Relaxed surfaces of NbMgB4 (Pmmm)

Miller indices refer to the conventional cell with roughly a = 3.1 Å, b = 5.3 Å, c = 3.4 Å. A slab's termination, or an adsorbate's site, needn't be the most stable one. Unless it was free, the lattice is the bulk crystal's, which may come from another functional.

A (011) slab (40 B, 10 Mg and 10 Nb atoms), relaxed in r2SCAN:
60
Lattice="6.1413 0 0 3.0706 6.3313 0 0 0 28.9967" pbc="T T F"
Mg 4.606 4.067 7.414
B 1.535 1.647 8.08
B 4.606 1.639 8.063
B 3.066 2.389 8.309
B 6.146 2.389 8.309
Nb 3.069 0.095 8.893
Nb 6.143 0.095 8.893
B 3.049 3.984 9.19
B 6.163 3.984 9.19
B 4.606 4.688 9.734
B 7.677 4.709 9.685
Mg 4.606 2.342 10.278
Mg 1.535 2.353 10.272
B 4.606 6.193 10.72
B 7.677 6.191 10.729
B 3.071 0.634 11.16
B 6.141 0.634 11.16
Nb 3.064 4.555 11.663
Nb 6.148 4.555 11.663
B 3.071 2.158 12.129
B 6.141 2.158 12.129
B 1.535 2.909 12.605
B 4.606 2.904 12.609
Mg 1.535 0.503 13.075
Mg 4.606 0.504 13.077
B 4.606 4.435 13.552
B 7.677 4.433 13.56
B 3.071 5.19 14.018
B 6.141 5.19 14.018
Nb 3.067 2.783 14.498
Nb 6.145 2.783 14.498
B 3.071 0.377 14.979
B 6.141 0.377 14.979
B 1.535 1.134 15.436
B 4.606 1.132 15.444
Mg 4.606 5.062 15.919
Mg 7.677 5.064 15.922
B 1.535 2.658 16.391
B 4.606 2.662 16.388
B 3.071 3.409 16.868
B 6.141 3.409 16.868
Nb 3.064 1.012 17.334
Nb 6.148 1.012 17.334
B 3.071 4.933 17.836
B 6.141 4.933 17.836
B 4.606 5.707 18.268
B 7.677 5.705 18.276
Mg 4.606 3.224 18.719
Mg 7.677 3.213 18.725
B 1.535 0.858 19.312
B 4.606 0.879 19.263
B 3.049 1.583 19.806
B 6.163 1.583 19.806
Nb 3.069 5.472 20.104
Nb 6.143 5.472 20.104
B 3.066 3.178 20.688
B 6.146 3.178 20.688
B 4.606 3.928 20.934
B 7.677 3.92 20.916
Mg 4.606 1.499 21.582

A (011) slab (20 B, 5 Mg and 5 Nb atoms), relaxed in r2SCAN with the first 12 atoms held:
30
Lattice="3.0706 0 0 0 6.3313 0 0 0 28.5195" pbc="T T F"
Nb 0 1.774 11.655
B 0 4.179 12.129
B 1.535 3.426 12.599
Mg 1.535 5.827 13.077
B 1.535 1.896 13.554
B 0 1.143 14.024
Nb 0 3.548 14.498
B 0 5.953 14.973
B 1.535 5.2 15.443
Mg 1.535 1.269 15.92
B 1.535 3.67 16.397
B 0 2.917 16.867
Mg 1.535 2.216 7.371
B 1.535 4.678 8.031
B 0 3.935 8.274
Nb 0 6.243 8.86
B 0 2.37 9.252
B 1.535 1.64 9.732
Mg 1.535 4.006 10.279
B 1.535 0.132 10.714
B 0 5.702 11.162
Nb 0 5.313 17.332
B 0 1.389 17.829
B 1.535 0.618 18.277
Mg 1.535 3.127 18.715
B 1.535 5.467 19.35
B 0 4.751 19.83
Nb 0 0.862 20.092
B 0 3.139 20.645
B 1.535 2.415 20.849

A (021) slab (20 B, 5 Mg and 5 Nb atoms), relaxed in r2SCAN:
30
Lattice="3.0706 0 0 0 8.5895 0 0 0 23.8601" pbc="T T F"
B 0 8.283 7.486
Mg 1.535 1.619 7.577
B 1.535 4.207 7.562
Nb 0 5.946 7.882
B 0 3.579 8.042
B 1.535 7.804 7.977
B 0 2.413 9.441
B 1.535 6.714 9.536
Nb 0 8.579 9.836
Mg 1.535 4.273 9.903
B 1.535 1.867 10.127
B 0 6.148 10.201
B 1.535 0.763 11.562
B 0 5.04 11.631
Nb 0 2.615 11.93
Mg 1.535 6.91 11.93
B 0 0.191 12.229
B 1.535 4.468 12.298
B 1.535 3.363 13.734
B 0 7.672 13.659
Mg 1.535 0.958 13.957
Nb 0 5.241 14.024
B 1.535 7.106 14.325
B 0 2.818 14.419
B 0 1.651 15.818
B 1.535 6.016 15.883
Nb 0 7.874 15.978
B 1.535 1.024 16.298
Mg 1.535 3.611 16.284
B 0 5.537 16.374

A (001) slab (40 B, 10 Mg and 10 Nb atoms), relaxed in r2SCAN:
60
Lattice="5.3716 0 0 0 6.1413 0 0 0 31.5368" pbc="T T F"
Mg 2.686 4.594 7.349
Nb 0 0.025 7.642
B 1.787 0.012 9.026
B 3.585 0.012 9.026
B 0.886 1.552 9.047
B 4.486 1.552 9.047
B 1.818 3.052 9.029
B 3.554 3.052 9.029
B 0.883 4.572 9.022
B 4.488 4.572 9.022
Nb 0 0.001 10.733
Mg 2.686 1.53 10.704
Nb 0 3.072 10.749
Mg 2.686 4.616 10.71
B 1.793 0.001 12.416
B 3.578 0.001 12.416
B 0.901 1.536 12.419
B 4.471 1.536 12.419
B 1.783 3.073 12.403
B 3.589 3.073 12.403
B 0.901 4.608 12.419
B 4.471 4.608 12.419
Nb 0 0.004 14.083
Mg 2.686 1.536 14.087
Nb 0 3.071 14.09
Mg 2.686 4.608 14.088
B 1.788 0.001 15.773
B 3.583 0.001 15.773
B 0.898 1.537 15.769
B 4.474 1.537 15.769
B 1.788 3.072 15.764
B 3.583 3.072 15.764
B 0.898 4.608 15.768
B 4.474 4.608 15.768
Nb 0 0.001 17.447
Mg 2.686 1.537 17.449
Mg 2.686 4.607 17.449
Nb 0 3.075 17.454
B 1.783 0.002 19.134
B 3.589 0.002 19.134
B 0.901 1.537 19.117
B 4.471 1.537 19.117
B 1.793 3.072 19.12
B 3.578 3.072 19.12
B 0.901 4.607 19.118
B 4.471 4.607 19.118
Nb 0 0.001 20.787
Mg 2.686 1.545 20.827
Nb 0 3.072 20.804
Mg 2.686 4.6 20.833
B 0.883 1.502 22.515
B 4.488 1.502 22.515
B 1.787 3.083 22.511
B 3.585 3.083 22.511
B 0.886 4.622 22.49
B 4.486 4.622 22.49
B 1.818 6.123 22.508
B 3.554 6.123 22.508
Nb 0 3.095 23.895
Mg 2.686 1.523 24.187

A (111) slab (20 B, 5 Mg and 5 Nb atoms), relaxed in r2SCAN:
30
Lattice="4.5454 0 0 2.0744 5.8292 0 0 0 23.8254" pbc="T T F"
B 4.361 0.108 7.499
B 5.477 2.954 7.537
Mg 3.12 3.831 7.535
Nb 2.1 0.891 7.843
B 4.378 1.736 8.005
B 5.396 4.633 7.95
B 3.297 2.124 9.46
B 4.324 5.001 9.459
Nb 4.54 0.014 9.835
Mg 5.566 2.928 9.869
B 2.267 0.824 10.166
B 3.302 3.746 10.167
B 1.22 1.216 11.558
B 2.278 4.124 11.567
Mg 3.508 2.035 11.913
Nb 4.545 4.95 11.913
B 1.251 2.855 12.267
B 2.267 5.776 12.259
B 3.714 0.325 13.658
B 4.75 3.247 13.659
Mg 1.451 1.142 13.956
Nb 2.477 4.056 13.99
B 3.719 1.946 14.366
B 4.766 4.899 14.367
B 2.639 2.335 15.82
B 3.695 5.267 15.875
Nb 4.916 3.18 15.982
Mg 3.897 0.239 16.29
B 1.54 1.116 16.288
B 2.655 3.963 16.326

A (012) slab (56 B, 14 Mg and 14 Nb atoms), relaxed in r2SCAN:
84
Lattice="6.1413 0 0 0 11.2537 0 0 0 25.9776" pbc="T T F"
Nb 0 0.103 7.639
B 0 3.914 7.948
B 1.533 4.654 7.92
B 4.609 4.654 7.92
B 3.071 3.888 7.958
Mg 1.507 8.596 8.093
Mg 4.634 8.596 8.093
B 0 2.191 8.362
B 3.071 2.154 8.381
B 1.575 1.318 8.673
B 4.566 1.318 8.673
Nb 0 5.996 9.016
Nb 3.071 5.981 9.009
B 1.569 10.88 9.192
B 4.573 10.88 9.192
B 3.071 10.006 9.448
B 0 10.034 9.492
Mg 1.53 3.458 9.846
Mg 4.611 3.458 9.846
B 0 8.309 10.029
B 3.071 8.32 10.004
B 1.531 7.469 10.291
B 4.61 7.469 10.291
Nb 0 0.971 10.564
Nb 3.071 0.982 10.597
B 1.535 5.768 10.869
B 4.607 5.768 10.869
B 0 4.916 11.126
B 3.071 4.919 11.123
Mg 1.535 9.683 11.363
Mg 4.606 9.683 11.363
B 0 3.191 11.685
B 3.071 3.179 11.67
B 1.53 2.339 11.944
B 4.612 2.339 11.944
Nb 0 7.137 12.186
Nb 3.071 7.137 12.182
B 1.529 0.631 12.47
B 4.612 0.631 12.47
B 0 11.036 12.729
B 3.071 11.044 12.718
Mg 1.535 4.56 12.989
Mg 4.606 4.56 12.989
B 3.071 9.338 13.248
B 0 9.33 13.259
B 1.541 8.489 13.507
B 4.6 8.489 13.507
Nb 0 1.983 13.796
Nb 3.071 1.983 13.792
B 1.541 6.781 14.033
B 4.6 6.781 14.033
B 0 5.941 14.308
B 3.071 5.929 14.292
Mg 1.536 10.691 14.614
Mg 4.606 10.691 14.614
B 0 4.201 14.855
B 3.071 4.204 14.852
B 1.536 3.352 15.108
B 4.605 3.352 15.108
Nb 0 8.138 15.381
Nb 3.071 8.149 15.413
B 1.54 1.651 15.687
B 4.601 1.651 15.687
B 3.071 0.811 15.949
B 0 0.8 15.973
Mg 1.54 5.662 16.131
Mg 4.601 5.662 16.131
B 3.071 10.339 16.486
B 0 10.368 16.53
B 1.502 9.494 16.785
B 4.639 9.494 16.785
Nb 0 3.139 16.968
Nb 3.071 3.124 16.961
B 1.496 7.802 17.305
B 4.645 7.802 17.305
B 3.071 6.929 17.615
B 0 6.966 17.596
Mg 1.563 0.524 17.885
Mg 4.578 0.524 17.885
B 0 5.232 18.019
B 3.071 5.206 18.03
B 1.538 4.466 18.057
B 4.603 4.466 18.057
Nb 3.071 9.017 18.339

A (031) slab (56 B, 14 Mg and 14 Nb atoms), relaxed in r2SCAN:
84
Lattice="3.0706 0 0 0 22.7981 0 0 0 25.8348" pbc="T T F"
Mg 1.535 1.182 7.385
B 0 10.523 7.603
B 0 22.087 7.561
B 1.535 10.306 8.087
B 1.535 21.705 8.138
B 1.535 6.622 8.322
Nb 0 8.379 8.345
B 1.535 18.11 8.339
Nb 0 19.877 8.355
Mg 1.535 4.164 8.821
Mg 1.535 15.585 8.772
B 0 6.112 8.916
B 0 17.583 8.923
B 0 2.282 8.991
B 0 13.713 9.026
B 1.535 13.306 9.644
B 1.535 1.89 9.735
Nb 0 11.456 9.73
Nb 0 -0.002 9.834
B 1.535 9.513 9.785
B 1.535 20.911 9.857
B 0 5.243 10.514
B 0 16.684 10.502
Mg 1.535 7.157 10.626
B 0 9.083 10.552
Mg 1.535 18.589 10.636
B 0 20.48 10.615
Nb 0 2.948 11.317
B 1.535 4.842 11.297
B 1.535 12.459 11.321
Nb 0 14.353 11.292
B 1.535 16.265 11.268
B 1.535 1.061 11.382
B 0 0.636 12.149
Mg 1.535 10.148 12.115
B 0 12.041 12.086
B 0 8.252 12.16
B 0 19.643 12.211
Mg 1.535 21.537 12.183
B 1.535 4.001 12.898
Nb 0 5.912 12.917
B 1.535 7.822 12.937
B 1.535 15.419 12.866
Nb 0 17.311 12.917
B 1.535 19.203 12.969
B 0 14.979 13.624
Mg 1.535 1.676 13.719
B 0 3.571 13.675
B 0 11.188 13.686
Mg 1.535 13.085 13.652
B 0 22.581 13.749
B 1.535 6.982 14.538
Nb 0 8.875 14.518
B 1.535 10.763 14.453
Nb 0 20.269 14.542
B 1.535 22.163 14.514
B 1.535 18.357 14.567
Mg 1.535 4.667 15.209
B 0 14.142 15.22
Mg 1.535 16.033 15.198
B 0 2.741 15.283
B 0 6.581 15.321
B 0 17.937 15.333
Nb 0 11.826 16
B 1.535 13.711 15.978
Nb 0 0.367 16.105
B 1.535 2.311 16.05
B 1.535 9.934 16.099
B 1.535 21.316 16.191
B 0 9.542 16.844
B 0 20.909 16.809
B 0 5.712 16.919
B 0 17.039 16.912
Mg 1.535 7.66 17.014
Mg 1.535 19.036 17.063
Nb 0 3.445 17.489
B 1.535 5.202 17.513
Nb 0 14.744 17.479
B 1.535 16.512 17.495
B 1.535 1.517 17.747
B 1.535 12.917 17.696
B 0 1.3 18.232
B 0 12.534 18.274
Mg 1.535 10.642 18.45
